Relaxed point defects in Ba4TeSb2 (Cc)

Each is one defect in a periodic cell, named by the atoms that it adds and removes. Nearby atoms may have rearranged, and its site needn't be the most stable one. Unless it was free, the lattice is the bulk crystal's, which may come from another functional.

One Te vacancy (Ba40Sb20Te9), relaxed in r2SCAN+rVV10:
69
Lattice="0 14.7654 0 -10.4568 -7.3827 7.3728 15.6944 14.7654 7.3812" pbc="T T T"
Ba -0.754 -0.011 1.055
Sb 1.329 5.513 1.87
Ba -0.788 11.067 2.673
Ba 4.484 18.43 2.654
Te -2.597 2.787 2.773
Te 2.628 10.176 2.77
Ba 0.832 2.575 3.659
Ba -1.879 6.401 3.668
Ba -4.416 9.97 3.66
Ba 6.042 9.974 3.673
Ba 3.356 13.784 3.669
Sb -5.242 6.448 4.559
Sb 5.234 6.454 4.579
Sb -0.009 13.83 4.599
Ba -3.351 -0.004 4.749
Ba 1.881 7.388 4.737
Ba 7.119 14.848 4.707
Sb 3.948 16.634 5.548
Sb -6.535 1.855 5.559
Sb -1.313 9.242 5.564
Sb 9.155 9.264 5.574
Ba -8.637 -3.689 6.351
Ba -3.402 3.686 6.354
Te 0.02 4.566 6.443
Ba 1.816 11.074 6.36
Te 5.237 11.985 6.45
Ba 7.057 18.494 6.403
Ba 12.282 25.846 6.363
Te -5.211 -2.811 6.464
Te 10.484 19.363 6.473
Ba -4.513 8.335 7.303
Ba -9.722 0.975 7.357
Ba -7.033 4.795 7.353
Ba 3.434 4.802 7.357
Ba 5.962 8.369 7.36
Ba -1.816 12.162 7.411
Ba 8.643 12.208 7.351
Ba 0.734 15.742 7.356
Ba 11.187 15.753 7.354
Ba 13.891 19.564 7.371
Sb -2.615 0.912 8.276
Sb -7.857 8.299 8.263
Sb 2.603 8.3 8.272
Sb 7.83 15.69 8.271
Sb 13.074 23.073 8.276
Ba -5.965 -0.015 8.432
Ba -0.732 7.326 8.4
Ba 4.487 14.757 8.427
Ba 9.717 22.143 8.437
Sb -3.918 5.527 9.24
Sb 11.765 12.91 9.245
Sb 1.283 12.898 9.257
Sb 6.534 20.3 9.266
Ba -0.788 3.687 10.046
Ba 4.425 11.067 10.049
Ba 9.678 18.443 10.046
Te 7.854 10.189 10.148
Te 2.629 17.559 10.144
Ba 3.35 6.403 11.047
Ba 0.78 9.961 11.041
Ba 8.581 13.786 11.047
Ba -1.858 13.825 11.082
Ba 6.046 17.347 11.054
Sb -0.015 6.478 11.94
Sb 5.224 13.844 11.959
Ba 1.881 14.773 12.126
Ba 7.102 22.165 12.122
Sb 3.906 9.246 12.933
Te 5.244 19.352 13.838
